Relaxed point defects in W4Te2Cu2O11 (Ccce)

Each is one defect in a periodic cell, named by the atoms that it adds and removes. Nearby atoms may have rearranged, and its site needn't be the most stable one. Unless it was free, the lattice is the bulk crystal's, which may come from another functional.

One O vacancy (Cu16O87Te16W32), relaxed in r2SCAN:
151
Lattice="10.6871 0 0 -5.3435 0 -10.6818 8.0153 21.298 -16.0227" pbc="T T T"
W 5.343 19.408 -24.032
W 10.686 19.458 -24.036
O 6.771 19.403 -22.788
O 12.107 19.366 -22.799
O 4.095 19.371 -22.614
O 9.441 19.387 -22.601
W 2.667 15.627 -21.365
W 8.017 15.628 -21.36
O 2.656 17.374 -21.367
O 8.019 17.377 -21.364
W 8.02 19.466 -21.357
W 13.354 19.473 -21.364
O 6.582 19.37 -20.123
O 11.923 19.404 -20.122
O 6.675 15.349 -20.031
O 12.02 15.346 -20.031
O 4 15.352 -20.032
O 9.351 15.351 -20.019
O 9.26 19.37 -19.915
O 14.589 19.377 -19.946
Te 0.007 12.37 -18.695
Te 5.337 12.375 -18.695
W 5.339 15.628 -18.696
W 10.69 15.624 -18.691
O 5.336 17.377 -18.692
O 10.702 17.37 -18.69
W 5.338 19.466 -18.696
W 10.686 19.467 -18.689
O 6.776 19.396 -17.456
Cu 1.339 10.622 -17.358
Cu 4.007 10.624 -17.359
Cu 6.676 10.633 -17.358
Cu 9.351 10.635 -17.357
O 4.009 15.345 -17.36
O 9.355 15.348 -17.354
O 12.027 15.332 -17.358
O 6.675 15.357 -17.368
O 12.128 19.366 -17.45
O 14.793 19.388 -17.263
O 9.453 19.353 -17.248
Te -0.004 8.885 -16.021
Te 5.346 8.876 -16.027
Te 2.675 12.368 -16.021
Te 8.012 12.383 -16.024
W 8.011 15.604 -16.026
W 13.36 15.617 -16.023
O 7.993 17.366 -16.039
O 13.365 17.365 -16.026
W 8.014 19.401 -16.024
W 13.356 19.456 -16.021
O 11.923 19.357 -14.782
O 17.273 19.364 -14.784
O -1.347 5.928 -14.691
O 1.321 5.932 -14.689
O 3.998 5.944 -14.693
O 6.675 5.936 -14.665
Cu 1.334 10.628 -14.684
Cu 4.007 10.616 -14.686
Cu 6.679 10.629 -14.689
Cu 9.35 10.638 -14.687
O 6.673 15.346 -14.692
O 14.691 15.332 -14.684
O 9.348 15.389 -14.684
O 12.021 15.35 -14.688
O 9.254 19.357 -14.591
O 14.597 19.359 -14.591
O 2.626 3.928 -13.39
W 2.661 5.694 -13.359
Te 8.017 8.887 -13.351
Te 5.338 12.368 -13.352
W 5.34 15.617 -13.351
O 16.024 17.366 -13.35
O -2.655 3.938 -13.314
W 8.019 5.703 -13.341
Te 2.668 8.876 -13.345
Te 10.689 12.383 -13.35
W 10.69 15.609 -13.348
O 10.705 17.37 -13.33
O -1.186 1.959 -12.11
O 1.345 5.943 -12.007
O 4.022 5.869 -12.017
O 6.683 5.938 -11.994
O -1.324 5.96 -12.015
Cu 4.006 10.625 -12.013
Cu 6.674 10.623 -12.014
Cu 9.349 10.637 -12.016
Cu 12.024 10.634 -12.015
O 6.679 15.334 -12.023
O 9.351 15.349 -12.014
O 14.697 15.346 -12.009
O 12.031 15.356 -12.012
O 1.43 1.943 -11.94
O -3.833 1.969 -11.709
W 5.202 1.84 -10.862
O -0.004 0.017 -10.661
W 0.02 1.887 -10.685
O 0.008 3.94 -10.672
O 5.366 3.884 -10.654
W 0.001 5.702 -10.677
W 5.344 5.654 -10.677
Te 5.337 8.873 -10.683
Te 10.685 8.89 -10.68
Te 8.006 12.371 -10.677
Te 13.362 12.376 -10.678
O -1.549 1.966 -9.481
O 4.063 1.961 -9.394
O 4.004 5.932 -9.357
O 6.67 5.933 -9.337
O 9.339 5.938 -9.346
O 1.327 5.969 -9.338
Cu 4.012 10.628 -9.348
Cu 6.679 10.613 -9.345
Cu 9.344 10.627 -9.343
Cu 12.022 10.634 -9.346
O 1.238 1.96 -9.25
O -2.652 0.023 -8.012
O 2.666 0.018 -8.031
W 2.643 1.889 -8.003
O 2.655 3.94 -8.02
O 7.996 3.883 -8.047
W 2.666 5.702 -8.013
W 8.012 5.654 -8.013
Te 8.019 8.871 -8.007
Te 13.358 8.89 -8.012
W -2.485 1.846 -7.871
O 4.041 1.964 -6.772
O 6.688 1.966 -6.793
O -1.167 1.945 -6.736
O 1.337 5.94 -6.667
O 6.686 5.926 -6.68
O 9.348 5.865 -6.685
O 4.005 5.959 -6.688
O 1.446 1.941 -6.547
O 5.322 0.026 -5.384
W 5.269 1.902 -5.396
O 5.313 3.938 -5.366
O 0.044 0.022 -5.273
O 10.735 3.927 -5.29
W 5.334 5.704 -5.346
W 10.695 5.693 -5.329
W 0.1 1.892 -5.205
O 3.896 1.941 -4.089
O 9.242 1.961 -4.125
O 6.56 1.954 -4.014
O 1.226 1.954 -3.763
W 7.908 1.893 -2.784
O 7.97 0.022 -2.723
O 2.679 0.022 -2.615
W 2.729 1.897 -2.606
O 9.448 1.946 -1.532
O 10.678 0.018 -0.019
